Relaxed crystal structures

WO2Cl2 (Pmc21), relaxed in r2SCAN+rVV10:
{"group": "Pmc2_1", "cell": {"a": 7.978, "b": 3.865, "c": 7.623}, "sites": [["W", "2a", 0, 0.0554, 0], ["O", "2a", 0, 0.0071, 0.2308], ["O", "2a", 0, 0.4925, 0.483], ["Cl", "4c", 0.2837, 0.0165, 0.4664]]}

Pb(OH)2 (C2/c), relaxed in r2SCAN+rVV10:
{"group": "C2/c", "cell": {"a": 9.527, "b": 4.559, "c": 6.087, "beta": 114.87}, "sites": [["Pb", "4e", 0, 0.2507, 0.25], ["O", "8f", 0.1551, 0.9542, 0.1444], ["H", "8f", 0.2066, 0.7929, 0.2542]]}

As2O2S (Pmn21), relaxed in r2SCAN+rVV10:
{"group": "Pmn2_1", "cell": {"a": 10.5, "b": 4.296, "c": 4.132}, "sites": [["As", "4b", 0.152, 0.8652, 0], ["O", "4b", 0.238, 0.1926, 0.1735], ["S", "2a", 0, 0.1549, 0.7343]]}

Al2O2Se (Cmc21), relaxed in r2SCAN+rVV10:
{"group": "Cmc2_1", "cell": {"a": 11.106, "b": 5.589, "c": 4.942}, "sites": [["Al", "8b", 0.1772, 0.1504, 0.28], ["O", "8b", 0.2222, 0.1296, 0.6267], ["Se", "4a", 0, 0.2719, 0.0787]]}

Sn(OH)2 (C2/c), relaxed in r2SCAN+rVV10:
{"group": "C2/c", "cell": {"a": 9.722, "b": 4.55, "c": 5.686, "beta": 114.69}, "sites": [["Sn", "4e", 0, 0.2408, 0.25], ["O", "8f", 0.1458, 0.973, 0.1366], ["H", "8f", 0.2038, 0.8232, 0.2606]]}

XeO2F2 (Cmcm), relaxed in r2SCAN+rVV10:
{"group": "Cmcm", "cell": {"a": 6.307, "b": 6.213, "c": 7.974}, "sites": [["Xe", "4c", 0, 0.2715, 0.25], ["O", "8g", 0.2179, 0.4426, 0.25], ["F", "8f", 0, 0.2558, 0.0074]]}
